Relaxed point defects in ThTi2O6 (P-31m)

Each is one defect in a periodic cell, named by the atoms that it adds and removes. Nearby atoms may have rearranged, and its site needn't be the most stable one. Unless it was free, the lattice is the bulk crystal's, which may come from another functional.

One O vacancy (O47Th8Ti16, charge +2), loosely relaxed in HSE06:
71
Lattice="0 0 -9.9855 -5.1112 -8.8529 0 -10.2224 0 0" pbc="T T T"
Th -5.114 0.001 -9.984
O -6.026 -7.287 -8.586
O -13.66 -6.169 -8.584
O -8.565 -6.033 -8.597
O -5.761 -4.462 -8.597
O -10.868 -4.388 -8.598
O -3.456 -2.814 -8.598
O -8.549 -2.674 -8.581
O -0.914 -1.564 -8.58
O -3.24 0.001 -8.563
O -11.161 -7.219 -8.523
O -6.05 -1.626 -8.522
Ti -10.102 -5.836 -7.566
Ti -4.992 -3.014 -7.561
Ti -7.653 -7.397 -7.471
Ti -5.098 -5.956 -7.537
Ti -10.208 -2.894 -7.523
Ti -2.543 -1.454 -7.474
Ti -12.643 -7.165 -7.282
Ti -7.531 -1.683 -7.281
O -12.102 -8.85 -6.551
O -14.376 -7.31 -6.453
O -4.342 -4.47 -6.481
O -9.452 -4.38 -6.477
O -7.004 -8.851 -6.395
O -9.26 -7.19 -6.414
O -6.684 -6.07 -6.431
O -11.798 -2.784 -6.43
O -4.148 -1.662 -6.411
O -9.264 -1.541 -6.445
O -11.786 -5.943 -6.324
O -6.676 -2.907 -6.325
Th -10.175 -8.851 -4.979
Th -5.138 -8.847 -4.972
Th -7.692 -4.544 -4.938
Th -2.587 -4.308 -4.938
O -8.367 -8.85 -3.581
O -11.176 -7.29 -3.553
O -6.085 -7.203 -3.59
O -8.66 -6.094 -3.58
O -3.495 -6.02 -3.568
O -10.931 -4.449 -3.573
O -5.816 -4.4 -3.574
O -8.604 -2.832 -3.569
O -3.546 -2.754 -3.58
O -6.06 -1.558 -3.551
O -0.969 -1.638 -3.588
O -8.383 0 -3.582
Ti -12.813 -7.392 -2.505
Ti -7.698 -7.347 -2.501
Ti -10.274 -5.924 -2.471
Ti -5.121 -5.879 -2.511
Ti -10.229 -2.97 -2.508
Ti -5.156 -2.925 -2.463
Ti -7.698 -1.46 -2.511
Ti -2.583 -1.498 -2.508
O -12.171 -8.851 -1.351
O -7.025 -8.849 -1.415
O -4.234 -7.25 -1.433
O -9.315 -7.247 -1.408
O -11.872 -6.063 -1.413
O -6.769 -6.022 -1.425
O -9.547 -4.438 -1.422
O -4.43 -4.411 -1.422
O -6.757 -2.788 -1.413
O -1.654 -2.821 -1.425
O -9.337 -1.607 -1.429
O -4.2 -1.604 -1.406
Th -0.168 -0.002 -0.135
Th -12.775 -4.465 -0.027
Th -7.669 -4.377 -0.026

One O vacancy (O47Th8Ti16, charge +1, atomic moments summing to 0.6 μB), relaxed in HSE06:
71
Lattice="0 0 -9.9855 -5.1112 -8.8529 0 -10.2224 0 0" pbc="T T T"
Th -10.368 -8.838 -9.974
O -6.044 -7.344 -8.603
O -13.708 -6.223 -8.604
O -8.564 -5.995 -8.588
O -5.803 -4.492 -8.599
O -10.857 -4.35 -8.599
O -3.461 -2.873 -8.59
O -8.602 -2.577 -8.604
O -0.94 -1.525 -8.593
O -3.349 -0.008 -8.572
O -11.143 -7.164 -8.546
O -6.031 -1.659 -8.54
Ti -7.674 -7.393 -7.574
Ti -5.107 -5.953 -7.556
Ti -2.568 -1.472 -7.568
Ti -10.168 -5.854 -7.517
Ti -5.071 -2.994 -7.543
Ti -10.208 -2.891 -7.513
Ti -12.707 -7.28 -7.276
Ti -7.595 -1.545 -7.267
O -4.372 -4.518 -6.481
O -9.437 -4.332 -6.473
O -11.982 -8.84 -6.407
O -14.389 -7.35 -6.437
O -9.274 -7.151 -6.41
O -6.685 -6.124 -6.44
O -11.808 -5.922 -6.373
O -6.706 -2.904 -6.372
O -11.801 -2.757 -6.438
O -4.162 -1.718 -6.408
O -9.28 -1.49 -6.415
O -1.995 -0.008 -6.411
Th -5.285 -8.828 -4.975
Th -7.65 -4.581 -4.978
Th -2.598 -4.279 -4.98
Th -4.917 -0.009 -4.977
O -8.227 -8.839 -3.552
O -11.166 -7.345 -3.557
O -6.064 -7.127 -3.584
O -8.639 -6.117 -3.573
O -3.471 -5.989 -3.575
O -10.936 -4.495 -3.59
O -5.78 -4.348 -3.587
O -8.577 -2.883 -3.578
O -3.519 -2.706 -3.573
O -11.161 -1.688 -3.585
O -6.05 -1.515 -3.551
O -8.47 -0.008 -3.578
Ti -12.818 -7.389 -2.572
Ti -7.701 -1.476 -2.575
Ti -10.251 -5.951 -2.503
Ti -5.112 -5.843 -2.497
Ti -10.229 -3.003 -2.535
Ti -5.123 -2.897 -2.474
Ti -7.657 -7.342 -2.402
Ti -2.544 -1.483 -2.41
O -6.844 -8.839 -1.396
O -9.286 -7.297 -1.404
O -4.228 -7.187 -1.433
O -11.846 -6.114 -1.418
O -6.771 -5.941 -1.423
O -9.551 -4.485 -1.431
O -4.394 -4.365 -1.426
O -11.876 -2.876 -1.428
O -6.727 -2.757 -1.417
O -9.324 -1.691 -1.433
O -4.172 -1.536 -1.399
O -7.169 -0.006 -1.35
Th -10.136 -0.021 -0.068
Th -12.759 -4.532 -0.007
Th -7.718 -4.297 -0.004

One O vacancy (O47Th8Ti16), loosely relaxed in HSE06:
71
Lattice="0 0 -9.9855 -5.1112 -8.8529 0 -10.2224 0 0" pbc="T T T"
Th -12.767 -4.541 -9.977
Th -7.714 -4.299 -9.972
Th -10.441 -8.835 -9.948
O -6.047 -7.355 -8.607
O -11.118 -7.135 -8.575
O -13.726 -6.253 -8.626
O -8.542 -5.974 -8.58
O -5.801 -4.502 -8.591
O -10.87 -4.338 -8.592
O -3.437 -2.892 -8.578
O -8.616 -2.561 -8.628
O -6.005 -1.687 -8.569
O -0.939 -1.505 -8.6
O -3.378 -0.007 -8.576
Ti -7.689 -7.377 -7.608
Ti -2.579 -1.484 -7.606
Ti -5.102 -5.956 -7.546
Ti -10.232 -5.863 -7.469
Ti -5.131 -2.984 -7.487
Ti -10.201 -2.888 -7.516
Ti -12.749 -7.378 -7.333
Ti -7.634 -1.446 -7.328
O -4.352 -4.543 -6.475
O -9.425 -4.306 -6.473
O -14.393 -7.369 -6.438
O -9.274 -7.147 -6.406
O -6.681 -6.13 -6.436
O -11.785 -5.926 -6.375
O -6.683 -2.901 -6.377
O -11.791 -2.742 -6.435
O -4.16 -1.72 -6.402
O -9.278 -1.476 -6.421
O -2.011 -0.007 -6.416
O -11.938 -8.84 -6.349
Th -5.319 -8.839 -4.993
Th -7.65 -4.564 -5
Th -2.574 -4.286 -4.999
Th -4.907 -0.007 -4.992
O -11.161 -7.349 -3.551
O -6.053 -7.129 -3.578
O -8.629 -6.118 -3.567
O -3.47 -5.979 -3.581
O -10.931 -4.501 -3.588
O -5.788 -4.345 -3.584
O -8.581 -2.884 -3.583
O -3.516 -2.71 -3.567
O -11.159 -1.699 -3.58
O -8.486 -0.004 -3.586
O -8.201 -8.842 -3.544
O -6.049 -1.51 -3.546
Ti -12.826 -7.383 -2.589
Ti -7.713 -1.479 -2.591
Ti -10.236 -5.965 -2.498
Ti -5.116 -5.831 -2.501
Ti -10.233 -3.016 -2.526
Ti -5.114 -2.883 -2.474
Ti -7.643 -7.355 -2.378
Ti -2.532 -1.475 -2.382
O -6.813 -8.843 -1.388
O -9.283 -7.31 -1.405
O -4.227 -7.175 -1.437
O -11.846 -6.117 -1.421
O -6.765 -5.94 -1.417
O -9.542 -4.49 -1.426
O -4.399 -4.358 -1.421
O -11.876 -2.889 -1.422
O -6.733 -2.75 -1.42
O -9.332 -1.693 -1.438
O -4.172 -1.526 -1.4
O -7.201 -0.005 -1.359
Th -10.037 -0.013 -0.02
